Relaxed structures from a DFT study of one CO molecule in hydrogenated amorphous silicon carbonitride (SiCN:H) with 21% H (modelled as Si46N32C26H28)

They can include metastable forms, forms that only their symmetry keeps from distorting, and reference structures, such as a clean host or a free molecule. Many lattices were held, and may come from another functional. Learned potentials proposed many of the starting structures, and made any amorphous part.

A cell of the film with one added CO (27 C, 28 H, 32 N, 1 O and 46 Si atoms), relaxed in r2SCAN+rVV10:
134
Lattice="11.2932 -0.0652 0.0186 -0.0687 11.1147 0.2766 0.0202 0.2723 11.0325" pbc="T T T"
N 8.819 1.576 0.215
C 5.487 1.43 0.428
N 8.251 5.834 0.429
Si 1.47 2.762 0.491
N 2.672 10.985 0.536
Si 6.927 9.146 0.636
C 5.243 9.825 0.732
Si 9.903 2.869 0.803
C 4.56 4.484 0.839
Si 2.938 5.457 0.909
N 11.08 10.873 0.898
H 10.851 7.326 0.992
N 11.213 6.399 1.209
Si 4.328 8.236 1.165
H 9.194 8.96 1.279
C 8.529 9.842 1.312
C 5.998 7.337 1.41
N 0.105 2.332 1.508
Si 4.575 2.73 1.501
C 2.82 2.249 1.586
Si 5.728 0.112 1.771
Si 2.796 0.453 1.929
Si 5.643 5.387 1.933
H 10.598 4.291 2.124
Si 8.378 5.365 2.111
Si 0.021 0.682 2.168
C 9.592 3.939 2.285
N 6.998 4.39 2.322
H 2.493 2.745 2.51
N 7.053 0.342 2.692
N 3.525 8.327 2.721
C 2.263 5.754 2.824
Si 0.402 6.244 2.818
N 1.443 0.113 2.932
Si 8.445 10.715 3.024
N 8.055 6.851 3.074
C 4.204 11.119 3.137
C 5.068 2.747 3.33
Si 6.329 7.341 3.284
C 9.933 0.741 3.359
H 11.213 4.928 3.383
C 5.041 5.987 3.508
Si 6.847 3.252 3.635
Si 9.797 2.631 3.652
Si 3.482 6.878 3.672
H 1.774 3.201 3.94
Si 4.124 9.468 3.857
C 10.753 7.315 4.067
H 11.202 8.318 4.142
N 5.791 8.809 4.122
Si 4.61 1.166 4.275
N 8.218 2.565 4.293
Si 2.195 4.562 4.308
Si 4.835 4.341 4.353
Si 8.886 7.62 4.37
C 8.584 9.562 4.594
Si 1.792 11.039 4.914
N 6.341 4.164 4.981
N 2.863 9.654 5.088
Si 6.771 9.805 5.192
C 3.014 1.239 5.3
N 10.518 3.041 5.349
C 5.915 0.304 5.358
H 2.598 2.233 5.426
N 1.082 5.207 5.358
Si 9.703 10.979 5.367
N 3.561 4.46 5.451
N 3.471 7.144 5.462
H 6.721 1.013 5.566
Si 0.064 6.583 5.599
N 7.911 6.794 5.65
Si 8.861 2.657 5.888
H 0.275 0.99 5.963
Si 7.06 5.247 5.978
C 0.212 11.032 5.961
H 3.256 0.888 6.317
H 7.578 7.494 6.321
Si 2.63 8.428 6.28
N 8.919 0.919 6.392
Si 0.26 4.12 6.4
H 6.771 9.158 6.547
N 8.196 4.097 6.56
Si 3.901 5.838 6.559
C 0.905 7.884 6.571
H 5.38 11.213 6.614
H 0.185 8.681 6.742
H 0.389 10.527 6.918
N 5.684 5.735 7.021
C 10.686 5.548 7.107
C 9.332 9.161 7.526
Si 9.239 4.694 7.731
N 1.172 3.616 7.947
Si 0.815 6.58 7.877
H 6.823 7.817 8.025
Si 8.876 1.105 8.13
C 2.69 6.024 8.086
O 9.421 8.206 8.14
C 3.194 8.844 8.085
H 4.295 8.882 8.186
C 9.669 2.808 8.332
Si 6.606 6.401 8.324
H 2.852 9.868 8.301
H 4.544 3.37 8.362
H 6.489 0.989 8.539
N 8.189 5.663 8.687
N 7.347 1.225 9.034
Si 2.507 4.43 8.969
H 4.324 0.386 9.15
H 9.044 2.927 9.22
Si 11.287 3.053 9.158
N 4.171 3.803 9.212
H 10.501 10.715 9.217
Si 2.588 7.524 9.35
N 9.613 11.12 9.512
C 0.692 7.208 9.574
H 1.056 10.648 9.609
H 0.037 8.076 9.699
H 8.161 8.796 9.69
N 5.893 6.201 9.857
N 1.061 2.091 10.096
Si 5.41 4.55 10.232
Si 8.433 4.924 10.223
N 7.027 3.803 10.332
N 7.37 8.559 10.267
C 10.3 4.352 10.409
Si 1.212 0.413 10.524
Si 4.412 0.347 10.634
Si 7.167 2.101 10.564
H 4.355 6.994 10.559
C 1.789 4.747 10.822
Si 0.249 5.814 10.766
Si 6.949 7.068 10.949
Si 9.556 0.231 10.985
C 3.422 7.375 11.025

A cell of the film with one added CO (27 C, 28 H, 32 N, 1 O and 46 Si atoms), relaxed in r2SCAN+rVV10:
134
Lattice="11.2932 -0.0652 0.0186 -0.0687 11.1147 0.2766 0.0202 0.2723 11.0325" pbc="T T T"
N 8.845 1.576 0.207
C 5.497 1.437 0.424
N 8.25 5.8 0.442
Si 1.471 2.767 0.475
N 2.68 11 0.521
Si 6.957 9.142 0.627
C 5.268 9.827 0.712
Si 9.911 2.865 0.82
C 4.57 4.492 0.851
Si 2.941 5.464 0.913
N 11.095 10.877 0.905
H 10.766 7.294 1.004
N 11.177 6.387 1.211
Si 4.348 8.238 1.157
H 9.216 8.964 1.295
C 8.548 9.843 1.322
C 6.021 7.341 1.403
N 0.122 2.338 1.5
Si 4.59 2.736 1.509
C 2.831 2.26 1.574
Si 5.748 0.117 1.755
Si 2.805 0.461 1.916
Si 5.66 5.38 1.94
Si 8.393 5.343 2.127
Si 0.033 0.7 2.17
H 10.606 4.255 2.194
C 9.592 3.91 2.322
N 7.008 4.372 2.338
H 2.493 2.756 2.494
N 7.076 0.377 2.661
N 3.538 8.331 2.709
C 2.264 5.763 2.82
Si 0.402 6.252 2.812
N 1.457 0.124 2.927
Si 8.457 10.731 3.028
N 8.073 6.832 3.086
C 4.217 11.118 3.111
Si 6.348 7.333 3.271
C 9.946 0.755 3.37
C 5.084 2.748 3.351
H 11.212 4.945 3.395
C 5.047 5.993 3.504
Si 9.769 2.626 3.73
Si 6.867 3.25 3.673
Si 3.486 6.887 3.668
Si 4.144 9.471 3.843
H 1.784 3.205 3.948
C 10.775 7.338 4.056
H 11.227 8.34 4.124
N 5.808 8.794 4.096
Si 4.624 1.146 4.256
Si 2.196 4.571 4.311
N 8.204 2.543 4.396
Si 4.841 4.353 4.355
Si 8.909 7.65 4.358
C 8.602 9.567 4.591
Si 1.809 11.045 4.905
N 6.356 4.219 4.987
N 2.887 9.664 5.075
Si 6.788 9.755 5.18
C 5.94 0.239 5.288
C 3.042 1.229 5.296
H 6.792 0.914 5.422
H 2.652 2.232 5.442
N 10.52 3.034 5.396
N 1.081 5.22 5.358
Si 9.73 10.98 5.361
N 3.566 4.479 5.45
N 3.46 7.157 5.462
Si 0.088 6.616 5.593
N 7.923 6.887 5.649
Si 7.077 5.347 5.944
H 0.29 0.982 5.955
Si 8.866 2.674 6.024
C 0.237 11.023 5.955
H 3.287 0.857 6.303
H 7.634 7.59 6.337
Si 2.634 8.456 6.278
N 8.97 0.847 6.413
Si 0.254 4.143 6.411
N 8.273 4.262 6.478
H 6.774 9.145 6.546
Si 3.9 5.857 6.562
C 0.902 7.927 6.576
H 5.452 11.186 6.569
H 0.136 8.682 6.77
C 6.373 2.405 6.879
H 0.412 10.522 6.914
N 5.692 5.789 7.009
C 10.72 5.606 7.112
O 5.267 2.435 7.179
Si 9.249 4.829 7.693
Si 0.833 6.621 7.878
N 1.138 3.643 7.962
H 6.838 7.855 8.042
Si 8.905 1.032 8.137
C 2.686 6.045 8.092
C 3.203 8.862 8.088
C 9.616 2.816 8.237
H 4.304 8.889 8.19
Si 6.603 6.438 8.327
H 2.869 9.889 8.305
H 4.44 3.284 8.485
H 6.582 0.643 8.728
N 8.208 5.728 8.706
H 8.881 3.016 9.024
Si 2.473 4.46 8.992
H 4.343 0.396 9.144
N 7.39 1.144 9.089
Si 11.232 3.053 9.143
H 10.514 10.614 9.215
N 4.113 3.834 9.275
Si 2.589 7.545 9.359
N 9.653 11.069 9.513
C 0.681 7.228 9.579
H 8.178 8.785 9.638
H 1.07 10.646 9.609
H 0.018 8.095 9.693
N 5.899 6.204 9.859
N 1.034 2.097 10.078
Si 5.399 4.555 10.234
Si 8.433 4.914 10.217
N 7.025 3.788 10.284
N 7.428 8.539 10.271
C 10.281 4.335 10.396
Si 1.212 0.422 10.515
Si 4.42 0.355 10.629
Si 7.187 2.088 10.573
H 4.359 6.993 10.553
C 1.771 4.767 10.834
Si 0.231 5.819 10.763
Si 9.576 0.222 10.983
Si 6.972 7.056 10.95
C 3.431 7.379 11.026

A cell of the film with one added CO (27 C, 28 H, 32 N, 1 O and 46 Si atoms), relaxed in r2SCAN+rVV10:
134
Lattice="11.2932 -0.0652 0.0186 -0.0687 11.1147 0.2766 0.0202 0.2723 11.0325" pbc="T T T"
N 8.825 1.58 0.203
C 5.507 1.445 0.432
N 8.263 5.818 0.443
Si 1.481 2.784 0.499
N 2.701 11.058 0.519
Si 6.963 9.156 0.617
C 5.273 9.838 0.711
Si 9.907 2.872 0.81
C 4.573 4.492 0.834
O 1.275 8.75 0.784
Si 2.952 5.466 0.901
N 11.081 10.945 0.881
H 10.454 7.036 1.032
Si 4.376 8.239 1.14
N 11.078 6.256 1.23
H 9.229 8.969 1.275
C 8.556 9.845 1.318
C 6.03 7.346 1.403
N 0.119 2.362 1.515
Si 4.593 2.742 1.505
C 2.833 2.281 1.598
Si 5.746 0.117 1.767
Si 2.814 0.486 1.923
Si 5.654 5.389 1.931
C 1.128 8.458 1.877
Si 8.381 5.346 2.129
Si 0.027 0.713 2.16
H 10.588 4.269 2.189
C 9.579 3.912 2.309
N 6.995 4.379 2.328
H 2.512 2.78 2.522
N 7.068 0.339 2.693
N 3.572 8.332 2.703
C 2.255 5.778 2.809
Si 0.38 6.248 2.821
N 1.451 0.122 2.911
Si 8.456 10.706 3.033
N 8.049 6.835 3.097
C 4.215 11.126 3.129
C 5.075 2.752 3.338
Si 6.333 7.347 3.283
C 9.941 0.741 3.361
H 11.252 4.902 3.4
C 5.041 5.996 3.499
Si 9.775 2.62 3.679
Si 6.851 3.25 3.655
Si 3.485 6.886 3.665
H 1.766 3.22 3.933
Si 4.138 9.477 3.854
C 10.716 7.274 4.091
H 11.173 8.272 4.15
N 5.799 8.812 4.13
Si 4.614 1.168 4.273
N 8.205 2.547 4.337
Si 4.837 4.351 4.349
Si 2.183 4.581 4.301
Si 8.877 7.607 4.398
C 8.59 9.553 4.616
Si 1.79 11.039 4.898
N 6.343 4.188 4.982
N 2.852 9.649 5.067
Si 6.775 9.801 5.213
C 3.01 1.241 5.285
C 5.912 0.304 5.362
H 2.593 2.236 5.399
N 10.513 3.029 5.367
N 3.559 4.475 5.44
N 1.084 5.212 5.375
Si 9.716 10.975 5.357
N 3.449 7.152 5.458
H 6.717 1.015 5.57
Si 0.042 6.57 5.616
N 7.922 6.795 5.681
Si 8.865 2.644 5.935
H 0.285 0.967 5.987
Si 7.057 5.255 5.994
C 0.219 11.016 5.96
H 3.241 0.898 6.307
Si 2.597 8.436 6.273
N 8.929 0.876 6.4
Si 0.263 4.114 6.405
H 7.655 7.487 6.39
N 8.178 4.091 6.588
Si 3.893 5.849 6.557
C 0.866 7.886 6.588
H 6.765 9.164 6.567
H 5.372 11.216 6.616
H 0.103 8.639 6.805
H 0.397 10.484 6.901
N 5.681 5.754 7.029
C 10.686 5.535 7.12
Si 9.238 4.698 7.735
N 1.174 3.614 7.945
Si 0.813 6.567 7.884
H 6.855 7.836 8.026
Si 8.88 1.069 8.132
C 2.687 6.026 8.085
C 3.169 8.853 8.077
H 4.27 8.896 8.171
C 9.673 2.785 8.306
Si 6.616 6.422 8.325
H 2.822 9.874 8.299
H 4.547 3.379 8.36
H 6.493 0.978 8.543
N 8.213 5.697 8.694
N 7.351 1.221 9.034
Si 2.508 4.43 8.969
H 4.355 0.414 9.14
Si 11.282 3.05 9.15
H 9.022 2.923 9.173
N 4.177 3.811 9.211
H 10.46 10.618 9.204
Si 2.583 7.527 9.348
N 9.603 11.079 9.507
C 0.677 7.192 9.584
H 8.152 8.811 9.607
H 1.07 10.696 9.595
H 0.009 8.056 9.686
N 5.914 6.209 9.859
N 1.077 2.127 10.095
Si 5.421 4.558 10.224
Si 8.442 4.924 10.221
N 7.036 3.808 10.312
N 7.428 8.549 10.264
C 10.294 4.329 10.39
Si 1.228 0.455 10.51
H 4.377 6.978 10.536
Si 4.434 0.376 10.626
Si 7.178 2.107 10.559
C 1.796 4.761 10.823
Si 0.233 5.782 10.76
Si 6.98 7.068 10.947
Si 9.566 0.239 10.976
C 3.455 7.373 11.006

A cell of the film with one added CO (27 C, 28 H, 32 N, 1 O and 46 Si atoms), relaxed in r2SCAN+rVV10:
134
Lattice="11.2932 -0.0652 0.0186 -0.0687 11.1147 0.2766 0.0202 0.2723 11.0325" pbc="T T T"
N 8.794 1.551 0.209
C 5.464 1.405 0.414
N 8.242 5.815 0.436
Si 1.439 2.733 0.502
N 2.651 10.962 0.514
Si 6.919 9.119 0.625
C 5.236 9.789 0.731
Si 9.873 2.841 0.816
C 4.542 4.47 0.84
Si 2.915 5.433 0.916
N 11.031 10.848 0.93
H 10.827 7.302 1
N 11.185 6.374 1.217
Si 4.314 8.206 1.164
H 9.173 8.937 1.291
C 8.503 9.813 1.327
C 5.988 7.311 1.406
N 0.078 2.312 1.526
Si 4.557 2.711 1.487
C 2.801 2.224 1.585
Si 5.718 0.081 1.751
Si 2.777 0.424 1.91
Si 5.626 5.37 1.933
H 10.578 4.261 2.135
Si 8.363 5.351 2.119
Si 11.28 0.595 2.195
C 9.569 3.917 2.298
N 6.983 4.376 2.321
H 2.477 2.71 2.515
N 7.033 0.339 2.677
N 3.506 8.299 2.717
C 2.239 5.728 2.829
Si 0.379 6.223 2.825
N 1.417 0.069 2.901
Si 8.413 10.693 3.034
N 8.033 6.83 3.091
C 4.191 11.08 3.101
C 5.064 2.736 3.31
Si 6.309 7.322 3.284
C 9.901 0.725 3.364
H 11.185 4.91 3.396
C 5.018 5.971 3.506
Si 6.835 3.241 3.634
Si 9.771 2.612 3.668
Si 3.455 6.855 3.675
Si 4.106 9.442 3.85
H 1.749 3.176 3.953
C 10.737 7.299 4.069
H 11.19 8.299 4.147
N 5.77 8.786 4.124
Si 4.615 1.143 4.205
N 8.194 2.544 4.314
Si 4.816 4.323 4.349
Si 2.171 4.538 4.318
Si 8.869 7.603 4.383
C 8.557 9.539 4.615
Si 1.764 11.004 4.876
N 6.326 4.162 4.973
N 2.837 9.625 5.077
C 3.021 1.202 5.186
Si 6.743 9.77 5.214
C 5.899 0.291 5.326
Si 9.682 10.96 5.35
H 2.64 2.186 5.44
N 10.492 3.013 5.366
N 1.059 5.185 5.37
H 6.711 0.997 5.518
N 3.545 4.435 5.453
N 3.427 7.117 5.467
Si 0.036 6.564 5.604
N 7.923 6.772 5.668
Si 8.836 2.627 5.914
C 0.185 10.986 5.929
H 0.252 0.935 5.962
Si 7.041 5.233 5.984
H 3.372 0.752 6.112
Si 2.589 8.409 6.282
N 8.905 0.871 6.401
Si 0.228 4.103 6.41
H 7.691 7.446 6.405
N 8.157 4.067 6.582
Si 3.877 5.817 6.566
C 0.857 7.868 6.591
H 6.721 9.142 6.569
H 5.36 11.232 6.587
H 0.093 8.62 6.807
H 0.353 10.455 6.869
N 5.667 5.733 7.022
C 10.655 5.528 7.108
Si 9.212 4.675 7.735
O 2 0.695 7.848
Si 0.79 6.547 7.881
C 2.748 1.549 7.982
N 1.124 3.62 7.982
H 6.845 7.807 8.021
Si 8.854 1.062 8.136
C 2.662 6.002 8.092
C 3.183 8.8 8.085
H 4.286 8.794 8.173
C 9.64 2.777 8.332
Si 6.595 6.396 8.325
H 2.88 9.826 8.317
H 4.485 3.268 8.439
H 6.465 0.945 8.545
N 8.188 5.667 8.696
N 7.321 1.207 9.029
Si 2.485 4.423 8.992
H 4.394 0.273 9.154
H 8.985 2.912 9.196
Si 11.238 3.034 9.186
N 4.153 3.816 9.233
H 10.426 10.599 9.209
Si 2.557 7.501 9.352
N 9.573 11.065 9.514
C 0.651 7.178 9.574
H 8.131 8.794 9.628
H -0.018 8.042 9.677
H 0.935 10.502 9.738
N 5.883 6.195 9.858
N 1.002 2.051 10.12
Si 5.396 4.547 10.235
Si 8.417 4.907 10.23
N 7.009 3.789 10.329
N 7.385 8.534 10.26
C 10.271 4.324 10.421
Si 4.403 0.303 10.634
Si 1.153 0.359 10.556
Si 7.143 2.083 10.555
H 4.327 6.968 10.555
C 1.759 4.723 10.834
Si 0.219 5.79 10.775
Si 6.948 7.05 10.945
C 3.396 7.349 11.026
Si 9.453 11.314 11.264

A cell of the film with one added CO (27 C, 28 H, 32 N, 1 O and 46 Si atoms), relaxed in r2SCAN+rVV10:
134
Lattice="11.2932 -0.0652 0.0186 -0.0687 11.1147 0.2766 0.0202 0.2723 11.0325" pbc="T T T"
N 8.861 1.604 0.211
C 5.525 1.46 0.426
N 8.286 5.866 0.438
Si 1.511 2.786 0.495
N 2.709 11.013 0.541
Si 6.959 9.179 0.646
C 5.276 9.852 0.744
Si 9.942 2.896 0.806
C 4.603 4.509 0.844
Si 2.981 5.481 0.916
N 11.118 10.899 0.9
H 10.889 7.35 0.995
N -0.036 6.492 1.195
Si 4.364 8.26 1.177
H 9.226 8.987 1.285
C 8.564 9.871 1.313
C 6.027 7.356 1.427
N 0.145 2.358 1.509
Si 4.614 2.755 1.506
C 2.859 2.275 1.591
Si 5.765 0.146 1.774
Si 2.833 0.479 1.935
Si 5.682 5.409 1.945
H 10.639 4.316 2.131
Si 8.417 5.392 2.119
Si 0.059 0.709 2.169
C 9.632 3.965 2.29
N 7.039 4.413 2.333
H 2.532 2.772 2.514
N 7.093 0.392 2.685
N 3.56 8.351 2.731
C 2.304 5.778 2.831
Si 0.443 6.274 2.825
N 1.479 0.138 2.938
Si 8.475 10.746 3.025
N 8.097 6.879 3.079
C 4.242 11.147 3.141
C 5.107 2.772 3.336
Si 6.37 7.364 3.296
C 9.969 0.774 3.356
H 11.246 4.962 3.392
C 5.083 6.008 3.522
Si 6.888 3.272 3.646
Si 9.834 2.661 3.663
Si 3.524 6.901 3.682
H 1.815 3.225 3.947
Si 4.165 9.495 3.861
C 10.796 7.349 4.076
H 11.244 8.352 4.15
N 5.831 8.838 4.122
Si 4.646 1.191 4.281
N 8.26 2.591 4.313
Si 2.236 4.586 4.316
Si 4.875 4.362 4.363
Si 8.926 7.653 4.375
C 8.618 9.596 4.588
Si 1.829 11.06 4.921
N 6.38 4.182 4.995
N 2.908 9.68 5.096
Si 6.809 9.828 5.201
C 3.049 1.262 5.307
Si 9.744 11.01 5.348
C 5.954 0.331 5.36
H 2.632 2.256 5.435
N 10.56 3.064 5.363
N 1.122 5.233 5.363
N 3.601 4.482 5.46
N 3.522 7.168 5.47
H 6.76 1.042 5.563
Si 0.114 6.616 5.605
N 7.945 6.82 5.647
Si 8.906 2.68 5.91
H 0.311 1.001 5.977
Si 7.099 5.274 5.982
C 0.244 11.046 5.965
H 5.491 0.128 6.341
H 3.293 0.911 6.323
H 7.631 7.517 6.33
Si 2.686 8.453 6.287
N 8.965 0.926 6.4
Si 0.302 4.15 6.409
H 6.797 9.18 6.55
N 8.238 4.129 6.572
Si 3.946 5.861 6.566
C 0.965 7.91 6.577
H 0.249 8.707 6.74
H 0.404 10.53 6.919
N 5.728 5.763 7.029
C 10.733 5.586 7.116
O 9.419 8.762 7.323
Si 9.285 4.731 7.734
Si 0.873 6.609 7.882
N 1.212 3.644 7.953
H 6.873 7.854 8.029
Si 8.916 1.124 8.134
C 2.74 6.045 8.092
C 3.253 8.867 8.093
H 4.353 8.909 8.194
C 9.71 2.835 8.328
Si 6.647 6.439 8.33
H 2.906 9.888 8.311
H 4.588 3.391 8.369
C 9.498 8.432 8.411
H 6.531 0.999 8.546
N 8.248 5.722 8.691
N 7.387 1.255 9.035
Si 2.551 4.452 8.975
Si 0.032 3.144 9.143
H 4.361 0.407 9.155
H 9.073 2.961 9.207
N 4.214 3.826 9.217
H 10.534 10.725 9.211
Si 2.647 7.544 9.355
N 9.656 11.144 9.511
C 0.755 7.232 9.583
H 1.096 10.673 9.612
H 0.118 8.109 9.73
H 8.248 8.773 9.779
N 5.934 6.229 9.861
N 1.099 2.116 10.098
Si 5.453 4.577 10.235
Si 8.478 4.963 10.228
N 7.074 3.836 10.324
N 7.381 8.59 10.276
C 10.341 4.382 10.411
Si 1.249 0.439 10.527
Si 4.448 0.373 10.639
Si 7.209 2.131 10.562
H 4.403 7.019 10.575
C 1.833 4.771 10.828
Si 0.296 5.84 10.771
Si 9.595 0.256 10.982
Si 6.976 7.097 10.967
C 3.466 7.398 11.034

A cell of the film with one added CO (27 C, 28 H, 32 N, 1 O and 46 Si atoms), relaxed in r2SCAN+rVV10:
134
Lattice="11.2786 -0.0256 -0.1867 -0.0251 11.1966 0.0234 -0.1869 0.023 10.8884" pbc="T T T"
H 0.126 6.064 0.11
N 6.579 1.047 0.201
Si 1.898 2.638 0.224
Si 4.713 0.85 0.314
Si 3.654 5.73 0.261
Si 7.071 5.448 0.479
H 2.449 8.001 0.487
C 0.843 1.109 0.628
Si 0.45 4.691 0.565
C 3.476 7.672 0.69
C 11.047 8.284 0.783
H 1.524 0.292 0.933
Si 9.091 2.978 0.912
N 7.669 3.913 1.001
C 2.299 4.422 1.01
Si 6.968 8.33 1.032
N 7.684 9.941 1.011
H 5.193 4.143 1.05
C 5.26 5.25 1.118
N 10.442 4.024 1.389
N 7.802 6.83 1.411
H 10.465 10.409 1.371
Si 10.715 0.654 1.608
H 4.536 0.949 1.77
H 7.13 3.639 1.821
O 0.477 8.153 1.848
Si 7.503 0.221 1.86
C 8.949 1.4 1.956
N 5.773 8.515 2.249
H 2.569 1.285 2.357
Si 4.066 8.216 2.401
Si 2.633 3.932 2.782
Si 10.501 4.511 3.049
Si 5.189 5.476 2.989
C 2.723 2.077 3.082
Si 8.133 6.411 3.099
H 9.437 8.994 3.297
N 9.866 6.098 3.387
N 3.389 9.578 3.377
C -0.047 1.045 3.501
N 6.948 5.128 3.477
N 4.172 6.886 3.465
H 3.654 1.886 3.61
Si 9.567 1.79 3.704
C 1.001 4.17 3.74
N 4.079 4.348 3.682
C 6.735 10.802 3.668
Si 6.561 8.855 3.768
N 9.33 3.509 3.891
Si 1.174 2.275 4.059
C 10.035 9.002 4.22
Si 4.75 10.429 4.294
H 7.081 2.736 4.471
C 7.618 7.522 4.48
Si 10.755 10.741 4.519
Si 7.779 4.024 4.587
Si 10.594 7.206 4.566
Si 2.539 9.622 5.014
H 5.523 2.954 5.12
Si 4.312 7.414 5.112
C 5.384 8.915 5.122
C 9.401 0.711 5.206
N 0.904 6.85 5.17
Si 1.188 5.147 5.284
Si 7.686 0.029 5.358
H 5.904 1.22 5.358
H 10.546 3.764 5.431
Si 4.2 4.638 5.411
C 3.627 11.161 5.53
Si 8.803 8.419 5.586
N 5.172 6.021 5.695
C 0.955 10.409 5.674
N 1.336 2.12 5.762
H 4.098 2.434 5.897
C 4.942 3.134 6.031
Si 6.824 6.395 5.965
Si 2.04 0.626 6.1
N 6.589 1.098 6.102
C 11.108 4.417 6.116
N 2.71 5.012 6.116
C 2.959 8.153 6.121
N 9.781 7.06 6.18
C 7.861 4.881 6.326
C 7.906 9.756 6.522
Si 6.231 9.024 6.707
Si 9.683 5.373 6.807
Si 1.433 7.437 6.799
H 3.561 8.577 6.937
Si 9.773 1.01 7.028
Si 0.706 3.027 7.081
Si 5.901 2.18 7.275
N 6.681 7.47 7.334
Si 3.985 11.001 7.329
H 8.446 1.267 7.556
Si 0.621 10.241 7.554
N 5.089 9.772 7.7
N 10.756 2.184 7.77
N 0.659 8.578 7.837
N 10.26 10.712 7.804
C 2.176 0.17 7.932
Si 2.631 4.977 7.892
N 1.396 6.156 7.973
C 4.641 1.281 8.18
C 2.144 3.258 8.192
Si 8.678 10.021 8.209
Si 7.735 4.391 8.259
H -0.156 8.208 8.326
N 9.463 4.579 8.422
N 6.988 2.796 8.49
H 5.379 9.857 8.661
Si 2.968 1.705 8.75
H 4.359 6.365 8.925
H 1.147 6.521 8.889
H 5.14 0.785 9.01
Si 7.224 7.482 8.981
N 8.724 8.44 8.957
Si 10.208 3.154 9.1
H 1.605 3.554 9.101
H 3.476 8.59 9.121
H 5.997 5.694 9.24
N 7.63 11.081 9.234
H 4.552 4.636 9.317
C 3.824 5.46 9.253
C 7.069 5.68 9.483
Si 7.536 1.591 9.695
H 9.225 8.437 9.851
N 9.038 2.388 10.166
N 0.33 3.525 10.231
C 6.149 8.414 10.182
Si 4.302 8.743 10.337
H 0.366 0.872 10.48
N 3.183 1.843 10.499
Si 6.54 10.365 10.463
N 4.704 10.446 10.658

A cell of the film with one added CO (27 C, 28 H, 32 N, 1 O and 46 Si atoms), relaxed in r2SCAN+rVV10:
134
Lattice="11.2786 -0.0256 -0.1867 -0.0251 11.1966 0.0234 -0.1869 0.023 10.8884" pbc="T T T"
O 0.078 8.659 0.109
N 6.578 1.045 0.194
Si 1.896 2.658 0.222
H 0.141 6.111 0.21
Si 4.707 0.856 0.315
Si 3.66 5.717 0.267
Si 7.072 5.443 0.475
C 0.834 1.139 0.635
Si 0.452 4.71 0.581
H 2.437 7.947 0.554
C 3.481 7.654 0.708
H 1.529 0.332 0.929
Si 9.099 2.974 0.912
N 7.677 3.911 0.999
C 2.305 4.422 1.014
Si 6.965 8.329 1.024
N 7.682 9.939 1
H 5.202 4.129 1.054
C 5.266 5.237 1.118
N 10.448 4.014 1.392
N 7.798 6.828 1.401
H 10.503 10.394 1.436
Si 10.72 0.65 1.62
H 4.54 0.965 1.771
H 7.138 3.638 1.819
Si 7.507 0.217 1.856
C 8.951 1.395 1.956
N 5.778 8.517 2.248
H 2.57 1.284 2.361
Si 4.077 8.21 2.407
Si 2.64 3.928 2.783
Si 10.504 4.509 3.047
Si 5.195 5.469 2.988
C 2.727 2.074 3.087
Si 8.138 6.412 3.088
H 9.455 8.995 3.279
N 9.873 6.1 3.373
N 3.393 9.574 3.373
C -0.046 1.058 3.508
N 6.954 5.129 3.473
N 4.181 6.88 3.468
H 3.657 1.881 3.615
Si 9.568 1.793 3.705
C 1.006 4.169 3.738
N 4.084 4.345 3.684
C 6.74 10.803 3.663
Si 6.568 8.856 3.764
N 9.331 3.511 3.892
Si 1.177 2.28 4.061
C 10.047 9.003 4.206
Si 4.756 10.428 4.289
H 7.081 2.737 4.469
C 7.624 7.521 4.471
Si 10.76 10.747 4.514
Si 7.78 4.024 4.584
Si 10.601 7.207 4.551
Si 2.545 9.625 5.01
H 5.525 2.952 5.122
Si 4.319 7.412 5.112
C 5.39 8.914 5.116
C 9.404 0.713 5.208
N 0.91 6.844 5.154
Si 1.192 5.142 5.28
Si 7.69 0.031 5.354
H 5.904 1.216 5.36
H 10.549 3.761 5.431
Si 4.203 4.636 5.412
C 3.636 11.16 5.528
Si 8.81 8.418 5.573
N 5.175 6.018 5.696
C 0.963 10.418 5.663
N 1.345 2.126 5.764
H 4.099 2.433 5.897
C 4.944 3.132 6.033
Si 6.828 6.395 5.958
Si 2.05 0.631 6.094
N 6.591 1.095 6.103
C 11.11 4.416 6.114
N 2.713 5.013 6.117
C 2.963 8.153 6.115
N 9.786 7.058 6.167
C 7.863 4.881 6.321
C 7.91 9.754 6.513
Si 6.234 9.025 6.699
Si 9.684 5.374 6.8
Si 1.438 7.43 6.779
H 3.562 8.576 6.934
Si 9.777 1.013 7.031
Si 0.709 3.028 7.083
Si 5.902 2.177 7.276
N 6.679 7.47 7.326
Si 3.988 10.998 7.328
Si 0.623 10.242 7.539
H 8.449 1.269 7.557
N 5.089 9.765 7.696
N 10.759 2.188 7.776
N 0.632 8.572 7.788
N 10.261 10.711 7.804
C 2.178 0.166 7.925
Si 2.632 4.977 7.893
N 1.399 6.161 7.965
H 11.066 8.174 8.038
C 4.641 1.279 8.182
C 2.147 3.257 8.193
Si 8.671 10.023 8.201
Si 7.734 4.393 8.254
N 9.461 4.586 8.417
N 6.99 2.797 8.487
H 5.366 9.815 8.662
Si 2.966 1.701 8.751
H 4.355 6.367 8.932
H 1.132 6.525 8.875
H 5.14 0.78 9.011
Si 7.205 7.48 8.975
N 8.705 8.44 8.952
Si 10.21 3.167 9.101
H 1.608 3.556 9.102
H 3.451 8.6 9.132
H 5.99 5.684 9.238
N 7.627 11.082 9.228
H 4.551 4.635 9.315
C 3.822 5.459 9.256
C 7.062 5.678 9.477
Si 7.539 1.593 9.692
H 9.167 8.449 9.865
N 9.042 2.39 10.163
N 0.33 3.561 10.227
C 6.131 8.415 10.178
Si 4.28 8.748 10.347
H 0.365 0.901 10.485
N 3.176 1.847 10.499
Si 6.53 10.369 10.459
C 0.708 9.36 10.581
N 4.694 10.449 10.666
